Relaxed structures: amorphous Ge18Te50S32

A learned potential made each cell by melting and quenching, and DFT then relaxed it at 0 K.

A cell of the glass, with its volume free (18 Ge, 32 S and 50 Te atoms), relaxed in r2SCAN+rVV10:
100
Lattice="14.8435 0 0 0 14.8435 0 0 0 14.8435" pbc="T T T"
Ge 3.066 10.907 0.132
S 5.216 11.551 0.074
S 14.359 8.53 0.31
Te 12.472 13.045 0.406
Te 7.322 2.512 0.65
Te 13.897 4.641 0.571
S 11.473 10.736 0.82
Te 1.783 13.021 0.896
Te 2.797 2.331 1.005
S 2.893 9.202 1.576
Te 5.395 0.464 2.045
S 0.286 11.569 2.21
Te 9.543 0.5 2.341
Te 6.417 8.209 2.446
Te 7.317 13.24 2.43
Te 12.104 7.314 2.624
Te 1.256 5.907 2.725
Te 0.835 1.206 2.797
Te 9.769 5.921 2.988
Ge 1.931 10.424 3.159
Te 11.748 2.346 3.304
Te 3.827 5.149 3.293
S 9.602 10.26 4.046
S 3.625 11.638 3.968
Te 4.601 7.52 4.425
Ge 7.881 8.89 4.44
Ge 11.526 9.123 4.413
S 12.814 10.953 4.395
Te 6.01 2.83 4.777
S 1.133 9.101 4.761
Te 14.676 4.736 4.868
Te 12.471 0.505 5.139
Te 10.196 4.175 5.06
Te 1.475 2.588 5.184
Te 7.381 13.442 5.217
Te 8.24 1.173 5.31
S 6.415 10.076 5.73
Ge 14.643 10.634 5.673
S 0.519 12.747 5.745
Ge 2.729 12.442 5.847
S 8.306 7.31 5.983
Te 3.715 14.828 5.973
S 11.643 8.096 6.391
Te 6.054 4.499 7.003
Te 12.52 2.921 7.094
Ge 7.292 8.78 7.325
Te 2.554 6.729 7.416
Te 11.278 12.126 7.394
S 3.396 11.151 7.544
S 14.492 9.843 7.741
Ge 12.265 9.733 7.778
Te 3.56 4.189 8.067
Ge 4.449 14.308 8.395
Te 11.331 5.367 8.463
S 6.643 13.679 8.497
Te 8.445 2.637 8.693
S 0.565 6.249 8.655
S 8.583 9.994 8.667
Te 14.625 2.614 8.918
S 5.972 7.853 8.861
Te 10.59 0.899 8.964
Te 2.793 12.611 9.444
Ge 6.84 0.77 9.639
S 4.669 1.368 9.583
S 11.844 8.816 9.771
Te 12.482 12.808 9.771
Ge 7.295 9.067 10.24
Ge 1.351 6.172 10.785
S 3 7.707 10.773
Te 9.548 14.075 11.027
Te 11.451 4.806 11.096
Ge 11.883 10.63 11.061
Te 13.327 2.304 11.305
Te 6.125 11.029 11.39
Te 2.03 3.712 11.598
S 8.306 7.588 11.575
Te 2.372 0.297 11.689
S 7.494 0.386 11.718
Te 8.959 3.697 11.82
Te 4.795 4.147 11.802
S 14.288 6.908 11.788
S 9.894 10.944 12.021
Te 14.604 14.435 12.287
S 13.547 10.541 12.513
Ge 9.396 8.976 12.946
Ge 3.099 8.114 12.954
S 2.32 10.193 13.001
S 11.199 7.816 13.528
Ge 6.125 9.924 13.685
S 5.162 7.914 13.82
Ge 14.785 6.662 13.948
S 2.174 6.493 14.206
Ge 12.558 9.484 14.222
Te 3.835 0.216 14.259
Te 11.941 2.811 14.437
Te 5.337 4.3 14.536
Te 9.433 4.515 14.468
Te 10.239 14.49 14.559
Te 14.222 0.839 14.744
S 8.118 9.591 14.693

A cell of the glass, with its volume free (18 Ge, 32 S and 50 Te atoms), relaxed in r2SCAN+rVV10:
100
Lattice="14.8194 0 0 0 14.8194 0 0 0 14.8194" pbc="T T T"
Te 14.512 1.819 0.215
S 5.017 9.794 0.517
Ge 0.145 9.395 0.561
Te 3.492 3.612 0.745
S 10.894 11.513 0.784
Te 2.043 0.234 0.857
S 1.548 7.703 0.924
Ge 6.634 11.275 1.015
Ge 12.091 9.686 1.202
Te 0.273 4.073 1.594
S 5.861 13.275 1.571
Ge 7.827 14.392 1.612
S 10.842 7.997 1.983
Te 7.329 2.045 2.195
Te 4.47 5.759 2.287
S 13.929 10.007 2.45
Te 11.335 1.964 2.463
S 7.833 10.345 2.683
Ge 9.683 11.581 2.665
Te 3.235 1.605 2.849
Te 13.353 0.136 3.023
Te 2.154 12.336 2.964
Te 12.535 4.303 3.154
S 9.187 13.681 3.261
Te 4.881 8.906 3.697
Ge 10.896 8.636 4.108
Te 2.294 9.824 4.223
S 10.974 10.868 4.353
Te 1.348 5.214 4.728
Te 4.833 4.594 4.752
Te 7.635 4.502 4.892
Te 3.191 14.022 4.891
Te 8.233 1.793 5.013
Te 12.058 13.89 5.195
S 12.598 7.758 5.272
S 9.231 7.859 5.362
Te 14.758 3.1 5.971
Te 5.224 11.748 5.971
Te 5.714 8.972 6.314
Te 14.456 10.677 6.272
Te 2.497 7.083 6.455
Ge 10.929 7.232 6.716
Te 5.994 0.915 6.811
Te 12.415 0.963 7.18
Te 1.889 1.531 7.183
Te 10.721 4.698 7.215
Te 0.753 13.056 7.151
Te 7.544 13.519 7.262
Te 0.639 8.609 7.867
Te 6.721 3.823 8.356
S 12.059 11.906 8.441
S 11.355 8.549 8.504
Ge 13.39 13.747 8.534
S 7.796 7.6 8.69
Te 14.392 5.579 8.827
Te 4.92 12.15 8.786
S 8.653 10.96 9.235
Te 4.312 0.213 9.259
Te 9.412 14.811 9.329
Ge 9.402 8.841 9.578
Ge 8.011 5.596 9.743
S 4.33 6.712 9.696
Te 2.743 10.653 9.74
Ge 10.315 12.399 9.741
Te 13.686 3.08 9.872
Te 2.859 4.687 9.913
Te 10.553 5.07 9.914
Te 1.355 1.942 9.969
Te 5.061 2.975 10.483
S 13.198 14.576 10.635
Te 13.625 6.99 11.106
Te 7.072 14.794 11.188
S 14.374 11.168 11.417
Ge 4.099 7.603 11.693
S 5.76 9.158 11.68
S 7.201 5.669 11.824
S 9.6 8.771 11.811
S 10.756 12.117 11.932
Ge 12.872 12.765 11.882
S 2.035 8.461 11.977
Te 3.884 11.824 11.992
S 2.181 13.55 12.342
Te 10.869 1.895 12.49
Ge 8.787 6.89 12.781
Ge 8.557 0.88 13.125
Te 14.595 5.437 13.103
Ge 0.59 12.182 13.138
Te 4.9 0.715 13.186
S 10.742 5.899 13.154
S 4.032 6.254 13.495
Ge 1.852 6.931 13.622
Ge 6.538 9.268 13.759
S 7.678 11.191 13.854
S 13.642 13.318 13.919
S 13.124 9.096 14.127
Te 6.742 2.528 14.157
Te 10.837 3.798 14.485
S 7.716 7.57 14.617
S 1.606 10.935 14.657
S 9.149 14.152 14.666

A cell of the glass, with its volume free (18 Ge, 32 S and 50 Te atoms), relaxed in r2SCAN+rVV10:
100
Lattice="14.7948 0 0 0 14.7948 0 0 0 14.7948" pbc="T T T"
Te 7.141 0.41 0.013
Te 11.166 11.976 0.117
S 3.204 0.961 0.225
S 1.761 4.255 0.239
Te 13.968 2.376 0.261
Ge 3.487 5.631 0.711
Te 10.721 9.308 0.695
S 5.844 13.299 0.744
Te 13.392 14.565 0.828
Te 11.548 3.616 1.381
Te 7.702 8.456 1.377
Ge 2.682 11.444 1.427
Ge 2.951 2.805 1.457
S 0.666 10.519 1.472
S 4.733 4.117 1.788
S 4.511 10.223 1.809
Ge 4.261 14.488 1.753
S 2.382 7.136 1.925
Te 12.788 6.073 1.955
Te 9.058 0.337 2.185
Te 8.543 4.349 2.331
S 5.94 7.082 2.54
Te 8.854 12.466 2.637
Ge 4.083 8.268 2.816
S 2.759 13.205 2.798
S 5.39 1.02 3.172
S 1.956 2.221 3.404
Te 12.479 0.071 3.584
Ge 0.085 10.394 3.632
Te 9.13 8.701 3.744
Te 12.482 11.307 3.714
Te 12.964 2.692 4.247
Ge 9.086 6.12 4.18
S 0.123 8.226 4.27
Te 6.809 12.081 4.488
Ge 3.777 1.636 4.589
S 11.065 5.541 5.111
S 3.874 8.222 5.056
S 1.635 11.12 5.077
Te 0.834 4.842 5.524
Ge 1.821 8.923 5.556
S 4.661 3.379 5.672
S 3.175 14.657 5.774
S 7.801 5.649 5.961
Te 9.736 2.137 6.2
Te 14.414 14.081 6.166
Te 8.365 10.807 6.34
Te 11.886 8.463 6.385
Te 14.747 2.293 6.485
S 6.734 0.366 6.614
Te 12.428 11.3 6.574
Ge 9.698 4.691 6.708
Te 11.608 14.18 6.811
Te 14.304 6.327 7.37
Ge 4.714 14.616 7.401
Ge 4.691 3.138 7.915
S 4.612 12.446 7.86
Ge 7.846 1.762 7.987
Te 1.443 8.215 8.026
Te 9.045 12.939 8.1
Te 9.97 8.152 8.293
S 6.772 3.63 8.597
S 3.536 4.914 8.614
Te 0.829 13.323 8.598
S 4.056 1.252 8.951
Te 10.529 5.338 9.086
Te 11.272 2.438 9.487
S 6.436 10.159 9.513
Te 11.284 11.826 9.465
Ge 5.249 11.998 9.993
Te 8.968 0.823 10.2
S 1.09 2.82 10.154
Te 14.183 10.077 10.245
Te 13.978 14.747 10.349
Te 13.31 7.498 10.542
Ge 2.769 4.233 10.614
S 4.34 7.751 10.564
S 3.176 11.454 10.751
Ge 6.078 8.912 11.349
Te 9.633 10.349 11.319
Te 6.475 13.813 11.349
S 1.609 5.904 11.588
Te 1.876 1.28 11.88
Te 8.186 7.586 11.941
Te 12.56 2.608 12.144
Te 4.229 2.911 12.221
Ge 3.191 7.247 12.375
Te 14.782 13.315 12.553
Ge 3.475 10.634 12.802
Te 13.328 10.928 12.808
Te 8.307 3.263 13.002
Te 11.697 8.131 12.994
Te 8.906 12.454 12.953
S 2.044 8.97 13.225
S 5.604 10.13 13.18
Te 10.414 1.556 13.525
S 4.697 6.398 13.793
S 2.793 12.291 14.146
Te 13.759 6.647 14.287
Te 8.395 5.673 14.53

A cell of the glass, with its volume free (18 Ge, 32 S and 50 Te atoms), relaxed in r2SCAN+rVV10:
100
Lattice="14.7814 0 0 0 14.7814 0 0 0 14.7814" pbc="T T T"
Te 0.93 13.245 0.042
Ge 6.212 4.278 0.074
Te 9.749 11.911 0.052
S 8.098 5.406 0.351
S 4.389 5.555 0.448
S 6.441 8.755 0.377
Te 2.902 0.277 0.606
Te 9.55 3.403 0.671
Te 12.543 1.537 1.113
Te 6.619 12.762 1.104
Te 10.046 9.456 1.344
Te 6.067 2.153 1.565
Te 0.418 6.214 1.674
Te 1.576 2.346 1.868
Te 12.49 9.717 2.438
Te 12.616 5.343 2.523
Ge 5.751 8.862 2.488
S 3.554 9.074 2.535
Te 12.721 14.092 2.76
Te 9.973 13.98 3.2
S 7.017 10.506 3.346
S 6.439 6.977 3.484
Te 6.634 14.246 3.559
Te 9.564 4.779 3.693
Te 5.081 3.52 3.764
Te 2.983 1.797 4.175
Ge 3.229 9.836 4.621
S 3.65 12.034 4.63
Ge 5.903 11.987 4.66
Te 10.734 1.399 4.828
S 3.215 6.068 4.907
Te 9.748 7.232 4.929
Te 0.737 9.293 4.888
Te 11.9 10.474 5.082
Te 14.435 3.334 5.164
Ge 5.208 7.031 5.338
Te 8.418 2.756 5.531
Te 14.251 11.789 5.51
Te 12.369 7.035 5.893
S 4.791 9.08 6.088
Te 12.319 4.355 6.649
S 6.272 5.517 6.634
S 6.807 11.811 6.635
Te 12.38 14.501 6.913
Te 1.613 14.733 6.884
Ge 2.656 5.525 7.011
Ge 0.916 2.512 7.332
Te 7.933 0.214 7.363
S 0.606 6.328 7.392
Te 5.058 0.213 7.499
S 3.009 3.406 7.48
Te 10.622 12.764 7.97
S 9.638 5.856 8.142
Ge 4.916 12.199 8.056
S 1.674 9.936 8.336
Ge 7.436 6.174 8.466
S 3.742 6.784 8.53
Ge 1.73 7.739 8.712
S 6.97 8.285 8.941
Te 0.628 13.623 9.173
S 10.174 9.644 9.351
Te 12.076 2.006 9.481
Te 14.769 2.86 9.726
S 13.316 10.593 9.704
S 6.543 12.399 9.785
Te 8.603 1.142 9.862
S 6.921 4.499 9.853
S 12.547 6.933 10.047
Te 4.063 1.188 10.146
Ge 10.561 5.893 10.206
Ge 0.555 9.886 10.277
Ge 8.542 8.696 10.509
S 4.336 9.485 10.511
Ge 11.959 9.034 10.574
S 0.904 7.738 10.782
Te 2.972 13.577 10.772
Te 9.939 13.627 10.8
Te 3.019 4.805 11.133
Ge 5.906 10.92 11.251
Te 11.052 3.669 11.48
Ge 5.539 5.036 11.537
S 9.236 6.928 11.673
S 7.759 10.008 12.131
S 1.267 11 12.075
S 6.14 7.029 12.313
Ge 3.279 10.014 12.391
Te 0.019 14.514 12.547
S 6.251 3.324 12.806
S 11.906 9.173 12.785
Te 3.053 2.61 12.875
S 4.722 11.58 13.083
Te 9.035 0.388 13.229
Te 12.043 11.608 13.174
Te 0.327 2.948 13.441
Te 12.173 0.167 13.502
Te 0.168 5.764 13.799
S 2.916 8.353 13.837
Te 6.414 14.515 13.777
Ge 4.933 7.41 14.137
Te 11.911 4.724 14.593

A cell of the glass, with its volume free (18 Ge, 32 S and 50 Te atoms), relaxed in r2SCAN+rVV10:
100
Lattice="14.7836 0 0 0 14.7836 0 0 0 14.7836" pbc="T T T"
Ge 4.439 4.954 0.022
S 1.454 0.49 0.12
Te 6.304 12.708 0.494
Ge 14.735 2.06 0.626
Te 9.846 5.89 0.595
Te 12.174 9.685 0.751
S 4.329 9.28 0.966
Te 12.417 5.068 1.191
S 12.829 1.183 1.336
Te 8.067 10.581 1.263
Te 3.43 11.472 1.42
Te 8.487 1.402 1.695
Te 0.856 10.3 1.901
S 3.997 2.008 2.032
S 3.794 5.583 2.061
S 0.53 3.63 2.161
Te 10.124 8.181 2.166
Ge 2.729 3.707 2.728
Te 11.479 12.002 2.87
Te 14.076 12.89 3.309
Te 8.786 3.543 3.522
Te 8.637 14.168 3.53
Te 7.117 6.373 3.748
Te 0.629 6.932 3.798
Te 6.121 9.022 3.857
Te 5.923 13.763 3.893
Te 13.639 0.682 4.376
Te 2.652 13.698 4.361
Te 11.594 6.524 4.9
S 2.801 3.752 4.982
Te 1.731 9.228 4.975
Te 10.787 10.235 5.003
Te 5.274 1.383 5.212
Ge 1.107 5.139 5.632
Te 8.3 11.189 5.635
Te 7.736 2.356 5.82
Te 8.934 6.443 5.865
Te 4.287 8.836 5.921
Te 1.024 0.287 6.102
S 14.298 3.653 6.159
Ge 12.406 4.772 6.676
S 10.952 3.048 6.849
Te 0.009 12.466 7.061
Te 11.687 13.301 7.096
Te 8.84 13.534 7.132
Te 4.374 12.557 7.216
S 1.715 6.375 7.419
Te 6.074 5.518 7.684
Te 13.485 9.745 7.985
S 12.629 6.001 8.553
Te 8.948 8.638 8.76
Te 3.49 14.626 8.771
S 3.278 3.176 8.872
S 2.161 9.7 8.981
Te 11.29 11.062 9.024
Te 5.946 11.156 9.015
S 6.496 1.645 9.072
Ge 10.838 2.713 9.053
Ge 2.22 5.132 9.196
Ge 5.457 3.61 9.321
Te 14.203 13.787 9.462
S 9.902 0.748 9.596
Te 6.573 7.468 9.606
Te 8.014 12.772 9.845
S 12.894 2.512 9.86
S 9.306 4.03 10.054
Ge 0.177 10.496 10.124
Ge 13.351 4.649 10.163
Ge 8.276 2.064 10.377
S 3.485 6.461 10.509
S 0.707 4.602 10.746
Ge 2.321 8.346 10.675
Te 1.909 13.606 10.748
Te 10.712 8.631 10.881
S 0.099 8.103 11.144
S 5.814 4.268 11.442
S 12.289 5.519 11.93
S 3.258 9.597 12.266
Te 11.189 12.438 12.368
S 7.853 1.36 12.458
Te 6.729 9.571 12.456
Te 6.041 12.231 12.511
Te 13.333 14.305 12.519
Ge 6.039 2.572 12.891
S 4.585 0.896 13.272
S 10.788 2.662 13.351
S 14.437 2.894 13.352
Ge 14.701 8.562 13.384
Te 9.292 9.885 13.379
Ge 12.538 4.042 13.603
S 4.991 6.791 13.711
S 12.593 7.994 13.726
S 2.755 3.874 13.817
Ge 11.763 0.799 14.146
Ge 3.317 8.255 14.056
Te 0.037 11.075 14.092
S 1.38 7.182 14.401
Ge 3.198 1.875 14.718
S 6.377 3.798 14.742
Te 10.121 13.664 14.707

A cell of the glass, with its volume free (18 Ge, 32 S and 50 Te atoms), relaxed in r2SCAN+rVV10:
100
Lattice="14.6324 0 0 0 14.6324 0 0 0 14.6324" pbc="T T T"
S 6.951 4.571 0.052
Ge 13.827 12.066 0.058
S 13.244 14.211 0.184
Te 2.353 0.611 0.345
S 12.255 10.469 0.276
Ge 7.03 11.448 0.482
S 9.849 1.4 0.706
Ge 13.782 5.099 0.746
Te 3.441 10.275 0.721
S 13.204 2.921 0.787
Ge 2.509 6.175 0.949
Te 9.42 8.31 1.139
S 9.063 12.198 1.055
Te 5.149 12.85 1.514
S 12.458 6.658 1.563
Te 6.769 9.095 1.744
S 1.014 4.878 2.024
S 0.263 11.975 2.021
S 4.186 6.849 2.266
Ge 13.683 13.833 2.402
Te 10.903 1.454 2.932
Te 4.573 2.812 3.244
Te 11.057 5.435 3.48
Te 3.177 10.473 3.489
Te 11.374 13.405 3.486
Te 0.618 0.988 3.588
Te 1.01 8.71 3.673
Ge 4.519 5.291 3.832
Te 7.82 14.605 3.93
Te 11.819 9.898 3.952
Te 7.339 10.315 4.204
Te 9.489 8.467 4.391
Te 7.314 3.12 4.459
Te 5.092 13.761 4.485
Te 13.441 6.169 4.795
Te 6.745 5.952 4.996
Te 13.256 2.012 5.222
Te 2.535 5.717 5.624
Te 10.024 3.671 5.703
Te 2.219 13.839 6.045
Te 1.061 9.292 6.402
Te 14.105 12.596 6.518
Ge 7.929 14.256 6.516
Te 12.435 10.245 6.63
Te 3.655 8.115 6.825
S 8.597 12.077 6.755
Te 5.52 0.343 7.113
Te 4.891 10.912 7.137
Te 13.113 5.286 7.321
S 9.474 0.953 7.447
Te 3.826 3.982 7.41
Te 13.416 0.529 7.542
Te 1.776 2.248 7.818
Te 9.193 6.981 7.988
Ge 9.287 4.406 8.138
Te 3.261 12.868 8.515
S 7.247 3.652 8.732
Te 11.795 7.176 8.893
Ge 8.066 11.681 8.888
S 6.237 10.387 9.046
S 11.265 13.226 9.167
Ge 9.601 0.059 9.5
S 6.003 7.153 9.499
Te 1.769 10.585 9.601
S 10.826 3.696 9.663
Te 0.163 3.401 9.935
S 9.404 10.234 9.961
S 7.731 13.572 10.047
Ge 6.731 5.185 10.289
Te 0.2 7.641 10.292
Te 1.88 5.517 10.555
S 14.166 13.837 10.6
S 12.756 10.366 10.693
Ge 10.945 11.674 10.708
Ge 10.08 2.031 10.969
Te 4.304 7.804 11.104
Ge 14.534 11.726 11.076
Te 1.931 14.559 11.115
S 5.146 4.138 11.45
S 8.452 5.885 11.522
Te 5.04 0.405 11.899
S 11.887 1.731 12.253
S 8.259 2.268 12.253
Te 4.306 12.407 12.344
Te 13.156 7.475 12.605
Te 6.653 11.003 12.582
S 10.546 12.774 12.584
Te 1.191 1.932 12.809
Ge 8.513 4.327 13.094
S 14.105 5.335 13.171
S 5.486 7.459 13.163
S 0.711 11.45 13.162
Ge 5.223 5.244 13.412
S 9.335 9.259 13.432
S 10.491 4.75 13.995
Ge 10.288 11.166 14.12
Ge 11.31 2.683 14.226
S 3.272 4.581 14.202
Te 4.89 1.532 14.447
Te 1.496 8.337 14.617
